Relaxed point defects in GaAl2P3 (Cc)

Each is one defect in a periodic cell, named by the atoms that it adds and removes. Nearby atoms may have rearranged, and its site needn't be the most stable one. Unless it was free, the lattice is the bulk crystal's, which may come from another functional.

Fe in place of one Al atom (Al15FeGa8P24, charge +1, atomic moments summing to 3.5 μB), loosely relaxed in r2SCAN:
48
Lattice="-5.586 -5.8029 6.3171 -5.586 5.8029 6.3171 -7.8172 -5.8029 -6.3187" pbc="T T T"
Ga -8.947 -6.756 -3.148
Al -8.937 -2.918 -3.149
P -10.06 -4.838 -2.356
P -6.67 -2.948 -2.396
Ga -13.412 -10.64 0.038
Al -10.045 -8.679 0.013
Ga -10.054 -4.838 0.019
Al -6.696 -2.913 -0.004
Al -10.049 -0.988 0.01
Al -3.357 -0.964 0.001
P -11.179 -6.76 0.792
P -7.81 -4.832 0.799
P -11.177 -2.91 0.792
P -4.467 -2.906 0.781
P -7.806 -0.968 0.758
P -1.119 -0.968 0.796
Al -14.542 -4.831 3.148
Ga -7.82 -0.984 3.132
Fe -11.156 0.971 3.145
Ga -11.173 -6.764 3.163
Al -7.82 -4.83 3.179
Al -11.174 -2.899 3.159
Al -4.472 -2.9 3.161
Al -4.48 0.973 3.152
P -15.635 -6.771 3.949
P -8.932 -6.768 3.948
P -12.303 -4.836 3.929
P -5.589 -0.962 3.941
P -12.26 -0.911 3.916
P -8.961 0.963 3.882
P -5.595 2.904 3.944
P -5.567 -4.839 3.961
P -15.642 -2.896 3.953
P -8.938 -2.895 3.95
Ga -12.289 -4.833 6.297
Al -8.936 -2.901 6.319
Al -5.593 -0.97 6.311
Al -12.286 -0.948 6.309
Ga -8.962 0.964 6.311
Al -5.588 2.907 6.313
P -16.725 -4.834 7.143
P -10.054 -4.833 7.101
P -13.391 -2.893 7.077
P -6.702 -2.9 7.115
P -10.055 -0.965 7.096
P -6.715 0.97 7.08
Al -13.409 -2.883 9.447
Ga -10.058 -0.969 9.48

Fe in place of one Al atom (Al15FeGa8P24, charge +3, atomic moments summing to 3.5 μB), relaxed in r2SCAN:
48
Lattice="-5.586 -5.8029 6.3171 -5.586 5.8029 6.3171 -7.8172 -5.8029 -6.3187" pbc="T T T"
Ga -8.938 -6.805 -3.151
P -9.986 -4.806 -2.423
P -6.746 -2.903 -2.392
Ga -13.407 -10.688 0.042
Al -13.407 -6.735 0.034
Ga -10.038 -4.814 0.012
Al -13.396 -2.906 -0.001
Al -6.71 -2.904 0.032
Al -10.03 -0.985 -0.008
Al -3.372 -0.971 0.01
P -11.154 -6.769 0.767
P -7.817 -4.84 0.785
P -11.154 -2.898 0.768
P -4.47 -2.902 0.793
P -7.806 -0.966 0.788
P -1.124 -0.991 0.785
Fe -14.511 -8.705 3.141
Al -11.198 0.932 3.143
Al -4.474 0.98 3.143
Ga -11.204 -6.73 3.151
Al -7.828 -4.854 3.173
Al -14.523 -4.813 3.158
Al -11.153 -2.901 3.156
Al -4.486 -2.896 3.179
Ga -7.835 -0.946 3.176
Al -7.831 2.903 3.158
P -15.592 -6.806 3.887
P -8.959 -6.787 3.942
P -12.286 -4.818 3.941
P -15.643 -2.905 3.939
P -8.908 -2.901 3.933
P -12.294 -0.984 3.936
P -8.947 0.984 3.947
P -5.577 2.901 3.936
P -5.575 -4.838 3.972
P -5.585 -0.956 3.965
Ga -12.306 -4.835 6.328
Al -15.636 -2.903 6.319
Al -8.964 -2.904 6.314
Al -12.296 -0.969 6.32
Ga -8.964 0.97 6.336
P -16.747 -4.842 7.079
P -10.065 -4.836 7.091
P -13.398 -2.901 7.09
P -6.705 -2.912 7.143
P -10.052 -0.969 7.101
P -6.721 0.984 7.095
Ga -10.076 -0.975 9.469

Fe in place of one Al atom (Al15FeGa8P24, charge -3, atomic moments summing to 2.5 μB), loosely relaxed in r2SCAN:
48
Lattice="-5.586 -5.8029 6.3171 -5.586 5.8029 6.3171 -7.8172 -5.8029 -6.3187" pbc="T T T"
Ga -8.89 -6.784 -3.127
P -10.036 -4.819 -2.37
P -6.688 -2.933 -2.386
Ga -13.333 -10.634 -0.023
Al -13.371 -6.769 -0.008
Ga -10.072 -4.838 0.016
Al -13.385 -2.899 -0.01
Al -6.702 -2.886 -0.047
Al -3.338 -0.971 0.004
Al -10.075 -0.909 0.009
P -11.161 -6.794 0.79
P -7.82 -4.83 0.77
P -11.166 -2.875 0.782
P -4.476 -2.899 0.774
P -7.838 -0.978 0.801
P -1.103 -0.962 0.786
Al -7.852 -4.841 3.141
Al -4.455 -2.903 3.138
Al -14.476 -8.687 3.158
Ga -11.21 -6.805 3.181
Al -14.518 -4.845 3.177
Al -11.179 -2.847 3.17
Ga -7.839 -0.911 3.196
Fe -11.163 0.984 3.165
Al -4.437 0.969 3.159
Al -7.857 2.847 3.178
P -15.653 -6.779 3.937
P -8.949 -6.778 3.947
P -12.284 -4.813 3.945
P -5.62 -4.821 3.904
P -15.648 -2.911 3.936
P -8.941 -2.899 3.943
P -5.559 -0.963 3.938
P -12.251 -0.916 3.926
P -5.594 2.897 3.931
P -9.012 0.964 3.955
Ga -12.315 -4.84 6.32
Al -15.672 -2.96 6.319
Al -8.931 -2.907 6.315
Al -12.294 -0.978 6.265
Ga -8.915 0.956 6.295
P -10.063 -4.835 7.101
P -13.426 -2.893 7.113
P -6.695 -2.896 7.087
P -10.07 -0.98 7.091
P -6.672 0.969 7.12
P -16.758 -4.833 7.166
Ga -10.062 -0.961 9.459

Fe in place of one Al atom (Al15FeGa8P24, charge -2, atomic moments summing to 2.7 μB), loosely relaxed in r2SCAN:
48
Lattice="-5.586 -5.8029 6.3171 -5.586 5.8029 6.3171 -7.8172 -5.8029 -6.3187" pbc="T T T"
Ga -8.885 -6.789 -3.135
Al -8.893 -2.9 -3.147
P -10.047 -4.84 -2.383
P -6.676 -2.952 -2.392
Ga -13.343 -10.644 -0.004
Al -13.392 -6.779 0.001
Ga -10.056 -4.837 -0.006
Al -13.393 -2.891 0.002
Al -6.708 -2.884 -0.05
Al -3.348 -0.974 -0.006
Al -10.072 -0.922 0.007
P -11.166 -6.774 0.794
P -7.815 -4.832 0.776
P -11.165 -2.894 0.792
P -4.474 -2.91 0.779
P -7.829 -0.965 0.796
P -1.119 -0.959 0.787
Al -7.838 -4.831 3.142
Al -4.467 -2.911 3.144
Ga -11.204 -6.801 3.189
Al -14.521 -4.831 3.162
Al -11.193 -2.857 3.178
Ga -7.832 -0.904 3.188
Fe -11.176 0.978 3.16
Al -4.457 0.972 3.16
Al -7.842 2.855 3.177
P -15.639 -6.771 3.942
P -8.938 -6.77 3.942
P -12.288 -4.823 3.942
P -5.606 -4.836 3.927
P -8.941 -2.893 3.942
P -5.566 -0.968 3.948
P -12.247 -0.906 3.921
P -9.03 0.971 3.912
P -5.587 2.906 3.946
P -15.654 -2.908 3.95
Ga -12.302 -4.836 6.315
Al -15.659 -2.945 6.33
Al -8.931 -2.891 6.311
Al -12.299 -0.979 6.263
Ga -8.919 0.965 6.254
P -10.051 -4.833 7.104
P -13.415 -2.9 7.113
P -6.701 -2.913 7.104
P -10.064 -0.959 7.091
P -6.688 0.968 7.109
P -16.753 -4.836 7.181
Ga -10.053 -0.958 9.459

Fe in place of one Al atom (Al15FeGa8P24, atomic moments summing to 4.2 μB), relaxed in r2SCAN:
48
Lattice="-5.586 -5.8029 6.3171 -5.586 5.8029 6.3171 -7.8172 -5.8029 -6.3187" pbc="T T T"
Ga -8.934 -6.758 -3.158
Al -8.93 -2.911 -3.159
P -10.062 -4.835 -2.37
P -6.689 -2.931 -2.381
Ga -13.402 -10.64 0.002
Al -10.052 -8.696 0.004
Ga -10.051 -4.837 0.003
Al -6.697 -2.906 -0.008
Al -10.057 -0.97 0.003
Al -3.354 -0.968 -0.004
P -11.177 -6.764 0.788
P -7.816 -4.833 0.793
P -11.175 -2.906 0.789
P -4.468 -2.904 0.786
P -7.819 -0.967 0.775
P -1.123 -0.963 0.788
Fe -11.158 0.97 3.143
Ga -11.174 -6.769 3.162
Al -14.527 -4.831 3.155
Al -7.819 -4.831 3.161
Al -11.176 -2.897 3.159
Al -4.467 -2.9 3.154
Ga -7.819 -0.971 3.15
Al -4.475 0.973 3.153
P -15.634 -6.77 3.948
P -8.934 -6.766 3.947
P -12.295 -4.836 3.944
P -5.579 -4.837 3.944
P -15.64 -2.895 3.949
P -8.942 -2.899 3.948
P -5.584 -0.964 3.947
P -12.273 -0.932 3.934
P -8.951 0.965 3.926
P -5.592 2.904 3.95
Ga -12.289 -4.835 6.312
Al -8.936 -2.897 6.315
Al -12.286 -0.958 6.307
Al -5.59 -0.971 6.315
Ga -8.938 0.967 6.307
Al -5.587 2.907 6.318
P -16.754 -4.832 7.118
P -10.053 -4.834 7.103
P -13.404 -2.898 7.095
P -6.707 -2.904 7.108
P -10.055 -0.963 7.099
P -6.704 0.968 7.1
Al -13.409 -2.898 9.466
Ga -10.054 -0.968 9.471

Fe in place of one Al atom (Al15FeGa8P24, charge +2, atomic moments summing to 2.9 μB), relaxed in r2SCAN:
48
Lattice="-5.586 -5.8029 6.3171 -5.586 5.8029 6.3171 -7.8172 -5.8029 -6.3187" pbc="T T T"
Ga -8.947 -6.74 -3.169
Al -8.922 -2.921 -3.175
P -10.043 -4.828 -2.361
P -6.618 -2.938 -2.434
Al -10.046 -8.668 0.026
Ga -10.059 -4.834 0.006
Al -6.676 -2.925 -0.008
Al -10.049 -0.998 0.029
Al -3.352 -0.952 0
P -11.18 -6.757 0.787
P -7.816 -4.832 0.778
P -11.183 -2.911 0.781
P -4.461 -2.886 0.787
P -7.804 -0.976 0.769
P -1.111 -0.979 0.79
Al -11.161 -2.928 3.143
Ga -7.853 -1.004 3.142
Fe -11.15 0.964 3.139
Al -4.479 0.963 3.144
Ga -11.169 -6.724 3.15
Al -14.54 -4.844 3.166
Al -7.808 -4.839 3.162
Al -4.465 -2.879 3.17
P -8.946 -6.756 3.947
P -12.301 -4.826 3.947
P -5.558 -4.828 3.945
P -8.937 -2.919 3.946
P -5.609 -0.952 3.945
P -12.222 -0.924 3.886
P -8.988 0.97 3.937
P -5.601 2.882 3.941
P -15.637 -6.785 3.962
P -15.62 -2.893 3.961
Ga -12.296 -4.834 6.311
Ga -5.631 -4.839 6.328
Al -8.934 -2.91 6.314
Al -5.599 -0.955 6.313
Al -12.264 -0.938 6.311
Al -5.597 2.891 6.309
Ga -8.965 0.967 6.37
P -16.777 -4.833 7.143
P -10.061 -4.832 7.097
P -13.391 -2.887 7.081
P -6.698 -2.891 7.1
P -10.045 -0.978 7.108
P -6.724 0.968 7.103
Al -13.43 -2.864 9.452
Ga -10.067 -0.982 9.495

Cr in place of one Al atom (Al15CrGa8P24, charge +3, atomic moments summing to 1.9 μB), relaxed in r2SCAN:
48
Lattice="-5.586 -5.8029 6.3171 -5.586 5.8029 6.3171 -7.8172 -5.8029 -6.3187" pbc="T T T"
Ga -8.938 -6.78 -3.147
P -10.031 -4.793 -2.399
P -6.738 -2.895 -2.403
Ga -13.388 -10.679 0.022
Al -10.054 -8.696 0.011
Al -13.403 -6.75 0.021
Ga -10.035 -4.811 0.019
Al -13.402 -2.898 0.013
Al -6.701 -2.899 0.014
Al -10.038 -1.003 0.004
Al -3.372 -0.974 0.017
P -11.151 -6.751 0.758
P -7.801 -4.837 0.783
P -11.164 -2.909 0.783
P -4.465 -2.911 0.795
P -7.801 -0.963 0.786
P -1.116 -0.97 0.781
Cr -14.505 -8.715 3.124
Ga -11.181 -6.734 3.144
Al -11.185 0.943 3.136
Al -14.534 -4.826 3.167
Al -7.834 -4.834 3.164
Al -11.165 -2.904 3.155
Al -4.486 -2.901 3.177
Ga -7.831 -0.961 3.171
Al -4.501 0.994 3.153
Al -7.845 2.895 3.169
P -15.618 -6.829 3.911
P -8.946 -6.774 3.939
P -12.285 -4.83 3.934
P -15.642 -2.892 3.946
P -8.923 -2.895 3.942
P -12.284 -0.975 3.93
P -8.946 0.962 3.942
P -5.611 2.909 3.947
P -5.575 -4.845 3.96
P -5.575 -0.959 3.959
Ga -12.301 -4.839 6.327
Al -8.954 -2.898 6.313
Al -12.304 -0.973 6.32
Ga -8.953 0.964 6.345
P -16.726 -4.849 7.068
P -10.056 -4.834 7.093
P -13.403 -2.911 7.091
P -6.695 -2.918 7.127
P -10.059 -0.965 7.098
P -6.701 0.975 7.096
Ga -10.089 -0.985 9.477

Cr in place of one Al atom (Al15CrGa8P24, charge +1, atomic moments summing to 1.9 μB), relaxed in r2SCAN:
48
Lattice="-5.586 -5.8029 6.3171 -5.586 5.8029 6.3171 -7.8172 -5.8029 -6.3187" pbc="T T T"
Ga -8.95 -6.744 -3.164
Al -8.946 -2.927 -3.164
P -10.07 -4.838 -2.361
P -6.673 -2.956 -2.391
Al -10.038 -8.667 0.006
Ga -10.052 -4.835 0.009
Al -6.684 -2.925 0.009
Al -10.044 -0.998 0.006
Al -3.358 -0.964 -0.002
P -11.183 -6.757 0.783
P -7.821 -4.831 0.805
P -11.183 -2.91 0.788
P -4.463 -2.902 0.79
P -7.808 -0.97 0.758
P -1.127 -0.965 0.791
Ga -11.158 -6.753 3.146
Al -11.167 -2.905 3.149
Ga -7.815 -1.006 3.129
Cr -11.131 0.972 3.121
Al -4.485 0.973 3.149
Al -14.53 -4.832 3.154
Al -7.813 -4.829 3.173
Al -4.47 -2.894 3.161
P -8.935 -6.762 3.947
P -12.298 -4.838 3.94
P -5.593 -0.958 3.949
P -12.259 -0.897 3.926
P -8.957 0.958 3.92
P -15.63 -6.772 3.954
P -5.567 -4.839 3.95
P -15.635 -2.893 3.954
P -8.946 -2.904 3.952
P -5.604 2.897 3.952
Ga -12.281 -4.835 6.303
Ga -5.615 -4.837 6.323
Al -8.939 -2.901 6.319
Al -5.598 -0.969 6.315
Al -12.275 -0.936 6.325
Ga -8.948 0.964 6.338
Al -5.594 2.906 6.318
P -16.755 -4.831 7.123
P -10.055 -4.834 7.102
P -13.392 -2.893 7.077
P -6.71 -2.902 7.109
P -10.052 -0.967 7.107
P -6.712 0.968 7.096
Al -13.411 -2.872 9.446
Ga -10.057 -0.978 9.483

Cr in place of one Al atom (Al15CrGa8P24, charge -1, atomic moments summing to 3.1 μB), relaxed in r2SCAN:
48
Lattice="-5.586 -5.8029 6.3171 -5.586 5.8029 6.3171 -7.8172 -5.8029 -6.3187" pbc="T T T"
Ga -8.931 -6.776 -3.143
Al -8.923 -2.896 -3.149
P -10.055 -4.833 -2.37
P -6.723 -2.869 -2.354
Ga -13.355 -10.645 0.013
Al -13.396 -6.779 -0.003
Ga -10.054 -4.836 0.006
Al -13.396 -2.891 -0.002
Al -6.717 -2.886 -0.017
Al -10.048 -0.959 -0.015
Al -3.35 -0.97 -0.002
P -11.168 -6.771 0.794
P -7.814 -4.832 0.794
P -11.168 -2.897 0.791
P -4.477 -2.909 0.777
P -7.82 -0.962 0.796
P -1.117 -0.959 0.793
Al -4.468 -2.914 3.145
Ga -11.193 -6.778 3.177
Al -14.52 -4.831 3.15
Al -7.832 -4.83 3.162
Al -11.191 -2.879 3.17
Ga -7.809 -0.952 3.166
Cr -11.188 0.972 3.158
Al -4.466 0.973 3.159
Al -7.819 2.892 3.164
P -15.641 -6.768 3.928
P -8.94 -6.77 3.948
P -12.289 -4.827 3.936
P -5.594 -4.837 3.947
P -15.652 -2.904 3.934
P -8.945 -2.892 3.948
P -5.565 -0.974 3.946
P -8.926 0.963 3.903
P -5.579 2.915 3.946
P -12.311 -0.995 3.964
Ga -12.296 -4.834 6.307
Al -15.635 -2.905 6.306
Al -8.931 -2.895 6.315
Al -12.311 -0.98 6.298
Ga -8.943 0.964 6.273
P -16.701 -4.834 7.09
P -10.052 -4.833 7.105
P -13.409 -2.905 7.117
P -6.698 -2.913 7.109
P -10.068 -0.962 7.09
P -6.703 0.967 7.091
Ga -10.052 -0.955 9.461

Cr in place of one Al atom (Al15CrGa8P24, charge -3, atomic moments summing to 3.3 μB), relaxed in r2SCAN:
48
Lattice="-5.586 -5.8029 6.3171 -5.586 5.8029 6.3171 -7.8172 -5.8029 -6.3187" pbc="T T T"
Ga -8.896 -6.793 -3.142
P -10.037 -4.832 -2.39
P -6.731 -2.854 -2.362
Ga -13.362 -10.642 -0.041
Al -13.379 -6.777 -0.004
Ga -10.055 -4.836 -0.003
Al -13.389 -2.895 0.001
Al -6.715 -2.876 -0.036
Al -3.346 -0.979 -0.001
Al -10.069 -0.933 -0.007
P -11.162 -6.774 0.792
P -7.814 -4.831 0.77
P -11.166 -2.892 0.789
P -4.479 -2.91 0.772
P -7.845 -0.963 0.815
P -1.118 -0.956 0.776
Al -7.853 -4.832 3.138
Al -4.46 -2.905 3.135
Al -14.495 -8.691 3.156
Ga -11.192 -6.785 3.186
Al -14.512 -4.832 3.184
Al -11.193 -2.865 3.176
Ga -7.824 -0.929 3.21
Cr -11.179 0.991 3.155
Al -4.437 0.972 3.155
Al -7.839 2.854 3.194
P -15.651 -6.769 3.924
P -8.938 -6.771 3.943
P -12.283 -4.818 3.95
P -5.62 -4.83 3.894
P -15.662 -2.902 3.931
P -8.955 -2.897 3.943
P -5.548 -0.963 3.942
P -5.581 2.905 3.945
P -12.286 -0.98 3.957
P -8.934 0.96 3.982
Ga -12.298 -4.844 6.326
Al -15.657 -2.937 6.312
Al -8.932 -2.896 6.313
Al -12.305 -0.994 6.282
Ga -8.902 0.953 6.312
P -16.765 -4.832 7.063
P -10.043 -4.832 7.103
P -13.428 -2.911 7.13
P -6.7 -2.907 7.089
P -10.073 -0.968 7.089
P -6.662 0.968 7.13
Ga -10.056 -0.964 9.457

Cr in place of one Al atom (Al15CrGa8P24, charge -2, atomic moments summing to 3.5 μB), relaxed in r2SCAN:
48
Lattice="-5.586 -5.8029 6.3171 -5.586 5.8029 6.3171 -7.8172 -5.8029 -6.3187" pbc="T T T"
Ga -8.909 -6.796 -3.151
P -10.045 -4.839 -2.389
P -6.724 -2.873 -2.361
Ga -13.366 -10.642 -0.039
Al -13.388 -6.78 0.003
Ga -10.059 -4.834 -0.011
Al -13.39 -2.89 0.003
Al -6.715 -2.877 -0.037
Al -3.351 -0.975 -0.007
Al -10.069 -0.932 -0.011
P -11.162 -6.775 0.794
P -7.821 -4.831 0.773
P -11.163 -2.892 0.792
P -4.475 -2.91 0.778
P -7.834 -0.96 0.81
P -1.119 -0.955 0.778
Al -7.853 -4.829 3.135
Al -4.469 -2.914 3.141
Al -14.489 -8.698 3.158
Ga -11.202 -6.79 3.186
Al -14.505 -4.832 3.177
Al -11.2 -2.863 3.177
Ga -7.814 -0.922 3.189
Cr -11.165 0.97 3.154
Al -4.456 0.974 3.161
Al -7.825 2.865 3.19
P -15.642 -6.773 3.925
P -8.94 -6.772 3.944
P -5.622 -4.837 3.9
P -15.659 -2.908 3.936
P -8.947 -2.888 3.943
P -5.571 2.914 3.949
P -12.277 -4.823 3.953
P -12.311 -0.987 3.958
P -5.553 -0.973 3.95
P -8.911 0.967 3.976
Ga -12.302 -4.834 6.323
Al -15.656 -2.934 6.314
Al -8.934 -2.889 6.31
Al -12.311 -0.987 6.281
Ga -8.899 0.964 6.299
P -16.766 -4.835 7.063
P -10.05 -4.833 7.107
P -13.422 -2.908 7.135
P -6.702 -2.915 7.096
P -10.067 -0.958 7.09
P -6.665 0.967 7.132
Ga -10.051 -0.954 9.458

Cr in place of one Al atom (Al15CrGa8P24, atomic moments summing to 2.6 μB), relaxed in r2SCAN:
48
Lattice="-5.586 -5.8029 6.3171 -5.586 5.8029 6.3171 -7.8172 -5.8029 -6.3187" pbc="T T T"
Ga -8.925 -6.773 -3.166
P -10.04 -4.834 -2.386
P -6.659 -2.842 -2.4
Ga -13.397 -10.64 0.012
Al -10.061 -8.692 0.015
Ga -10.039 -4.834 -0.018
Al -6.689 -2.891 -0.018
Al -10.064 -0.969 0.016
Al -3.353 -0.963 -0.008
P -11.172 -6.747 0.782
P -7.801 -4.833 0.774
P -11.172 -2.918 0.783
P -4.468 -2.899 0.786
P -7.824 -0.966 0.781
P -1.122 -0.967 0.782
Al -7.799 -4.828 3.148
Al -11.162 -2.947 3.149
Al -14.499 -8.699 3.153
Ga -11.16 -6.716 3.152
Al -14.536 -4.83 3.158
Al -4.471 -2.896 3.157
Ga -7.831 -0.967 3.155
Cr -11.233 0.958 3.199
Al -4.466 0.973 3.154
P -8.927 -6.75 3.941
P -12.306 -4.834 3.948
P -8.934 -2.91 3.943
P -12.26 -1.035 3.925
P -5.588 -0.959 3.948
P -8.983 0.966 3.915
P -15.636 -6.771 3.957
P -5.568 -4.839 3.951
P -15.646 -2.894 3.957
P -5.598 2.897 3.95
Ga -12.294 -4.835 6.316
Al -8.933 -2.901 6.311
Al -12.281 -0.975 6.302
Al -5.589 -0.964 6.315
Ga -8.952 0.965 6.307
Al -5.587 2.901 6.317
P -10.054 -4.833 7.103
P -13.411 -2.901 7.103
P -6.704 -2.9 7.104
P -10.055 -0.969 7.103
P -6.717 0.968 7.1
P -16.749 -4.829 7.151
Al -13.424 -2.897 9.47
Ga -10.055 -0.977 9.477

Cr in place of one Al atom (Al15CrGa8P24, charge +2, atomic moments summing to 1.4 μB), relaxed in r2SCAN:
48
Lattice="-5.586 -5.8029 6.3171 -5.586 5.8029 6.3171 -7.8172 -5.8029 -6.3187" pbc="T T T"
Ga -8.936 -6.789 -3.158
P -10.032 -4.791 -2.397
P -6.748 -2.904 -2.408
Ga -13.389 -10.687 0.014
Al -10.053 -8.705 -0.001
Al -13.404 -6.754 0.016
Ga -10.038 -4.818 0.021
Al -13.407 -2.906 0.012
Al -6.712 -2.905 0.01
Al -10.041 -1.011 0.005
Al -3.373 -0.98 0.009
P -11.162 -6.762 0.757
P -7.811 -4.843 0.787
P -11.174 -2.915 0.793
P -4.48 -2.916 0.788
P -7.814 -0.969 0.787
P -1.129 -0.978 0.784
Cr -14.508 -8.723 3.126
Ga -11.178 -6.739 3.135
Al -11.184 0.932 3.129
Al -14.531 -4.833 3.158
Al -7.835 -4.841 3.163
Al -11.166 -2.912 3.162
Al -4.488 -2.907 3.166
Ga -7.83 -0.966 3.166
Al -4.501 0.989 3.15
Al -7.845 2.89 3.16
P -15.618 -6.844 3.914
P -8.951 -6.78 3.944
P -12.294 -4.838 3.94
P -15.654 -2.901 3.946
P -12.29 -0.982 3.939
P -8.955 0.958 3.944
P -5.584 -4.851 3.957
P -8.928 -2.902 3.953
P -5.581 -0.965 3.961
P -5.617 2.899 3.956
Ga -12.302 -4.843 6.321
Al -8.958 -2.905 6.324
Al -12.304 -0.98 6.317
Ga -8.953 0.958 6.331
P -16.736 -4.856 7.07
P -10.064 -4.843 7.099
P -13.412 -2.915 7.098
P -6.698 -2.923 7.135
P -10.067 -0.97 7.102
P -6.713 0.968 7.101
Ga -10.09 -0.996 9.472

V in place of one Al atom (Al15Ga8P24V, charge +2), relaxed in r2SCAN:
48
Lattice="-5.586 -5.8029 6.3171 -5.586 5.8029 6.3171 -7.8172 -5.8029 -6.3187" pbc="T T T"
Ga -8.993 -6.739 -3.176
Al -8.969 -2.928 -3.174
P -10.075 -4.832 -2.351
P -6.666 -2.979 -2.397
Al -10.03 -8.65 0.007
Ga -10.051 -4.833 0.016
Al -6.678 -2.926 0.032
Al -10.036 -1.014 0.008
Al -3.357 -0.96 0
P -11.186 -6.753 0.783
P -7.817 -4.832 0.798
P -11.187 -2.912 0.791
P -4.458 -2.899 0.787
P -7.802 -0.969 0.753
P -1.123 -0.97 0.788
Ga -11.134 -6.717 3.134
Al -14.543 -4.834 3.15
Al -11.153 -2.926 3.144
Ga -7.802 -1.031 3.118
V -11.136 0.974 3.125
Al -4.488 0.974 3.147
Al -7.806 -4.83 3.173
Al -4.474 -2.892 3.16
P -12.313 -4.838 3.948
P -5.595 -0.958 3.948
P -12.264 -0.866 3.919
P -8.974 0.955 3.905
P -15.633 -6.773 3.958
P -8.926 -6.764 3.951
P -5.56 -4.84 3.95
P -15.637 -2.894 3.958
P -8.94 -2.905 3.954
P -5.608 2.895 3.951
Ga -12.269 -4.838 6.309
Ga -5.636 -4.838 6.315
Al -8.936 -2.903 6.321
Al -5.6 -0.965 6.312
Al -12.269 -0.937 6.348
Al -5.596 2.902 6.315
Ga -8.95 0.962 6.365
P -16.753 -4.831 7.138
P -10.05 -4.833 7.103
P -13.386 -2.897 7.068
P -6.705 -2.898 7.105
P -10.049 -0.973 7.108
P -6.714 0.968 7.093
Al -13.403 -2.859 9.433
Ga -10.061 -0.984 9.485

V in place of one Al atom (Al15Ga8P24V, atomic moments summing to 1.8 μB), relaxed in r2SCAN:
48
Lattice="-5.586 -5.8029 6.3171 -5.586 5.8029 6.3171 -7.8172 -5.8029 -6.3187" pbc="T T T"
Ga -8.941 -6.764 -3.162
Al -8.942 -2.91 -3.163
P -10.062 -4.839 -2.373
P -6.711 -2.897 -2.367
Al -10.046 -8.686 -0.008
Ga -10.052 -4.835 -0.002
Al -13.403 -2.893 0.002
Al -6.7 -2.902 0.004
Al -10.05 -0.981 -0.01
Al -3.356 -0.969 -0.004
P -11.174 -6.761 0.788
P -7.819 -4.834 0.793
P -11.174 -2.907 0.791
P -4.469 -2.904 0.79
P -7.82 -0.965 0.782
P -1.126 -0.96 0.785
V -11.15 0.975 3.13
Ga -11.172 -6.759 3.161
Al -14.52 -4.832 3.156
Al -7.826 -4.83 3.157
Al -11.176 -2.905 3.161
Al -4.469 -2.902 3.156
Ga -7.808 -0.977 3.155
Al -4.475 0.972 3.155
P -15.635 -6.768 3.941
P -8.936 -6.765 3.946
P -12.293 -4.837 3.949
P -5.589 -4.837 3.933
P -15.641 -2.9 3.943
P -8.944 -2.9 3.948
P -12.291 -0.959 3.948
P -8.913 0.966 3.945
P -5.578 -0.966 3.952
P -5.586 2.906 3.953
Ga -12.288 -4.836 6.315
Ga -5.596 -4.835 6.302
Al -8.94 -2.897 6.315
Al -12.289 -0.963 6.318
Al -5.588 -0.974 6.319
Ga -8.931 0.968 6.324
P -16.754 -4.833 7.07
P -10.053 -4.835 7.105
P -13.405 -2.902 7.101
P -6.711 -2.907 7.105
P -10.056 -0.962 7.102
P -6.697 0.968 7.104
Al -13.398 -2.89 9.47
Ga -10.055 -0.966 9.472

V in place of one Al atom (Al15Ga8P24V, charge -2, atomic moments summing to 2.6 μB), relaxed in r2SCAN:
48
Lattice="-5.586 -5.8029 6.3171 -5.586 5.8029 6.3171 -7.8172 -5.8029 -6.3187" pbc="T T T"
Ga -8.95 -6.782 -3.136
V -8.971 -2.903 -3.127
P -10.063 -4.899 -2.379
P -6.69 -2.901 -2.336
Al -10.071 -8.711 0.003
Ga -10.054 -4.883 -0.026
Al -6.681 -2.9 -0.005
Al -3.333 -0.97 0
Al -10.061 -0.949 -0.025
P -11.194 -6.786 0.811
P -7.814 -4.837 0.788
P -11.164 -2.915 0.762
P -4.454 -2.899 0.807
P -7.828 -0.968 0.784
P -1.107 -0.967 0.794
Al -11.181 -2.905 3.129
Al -4.436 0.963 3.148
Ga -11.172 -6.796 3.195
Al -14.541 -4.843 3.169
Al -7.828 -4.824 3.154
Al -4.469 -2.898 3.177
Ga -7.823 -0.969 3.158
Al -11.182 0.993 3.185
Al -7.796 2.901 3.158
P -8.907 -6.77 3.948
P -15.654 -6.713 3.946
P -12.297 -4.835 3.931
P -5.61 -4.825 3.934
P -8.969 -2.899 3.924
P -12.282 -0.972 3.939
P -5.594 -0.955 3.94
P -8.925 0.972 3.94
P -5.57 2.907 3.926
P -15.652 -2.914 3.955
Ga -12.286 -4.842 6.306
Ga -5.607 -4.802 6.315
Al -8.911 -2.901 6.304
Al -12.285 -0.968 6.306
Al -5.609 -1.003 6.319
Ga -8.925 0.969 6.318
Al -5.583 2.905 6.297
P -16.768 -4.837 7.128
P -10.049 -4.835 7.09
P -13.415 -2.904 7.102
P -6.731 -2.906 7.096
P -10.057 -0.969 7.09
P -6.689 0.969 7.106
Ga -10.031 -0.937 9.473
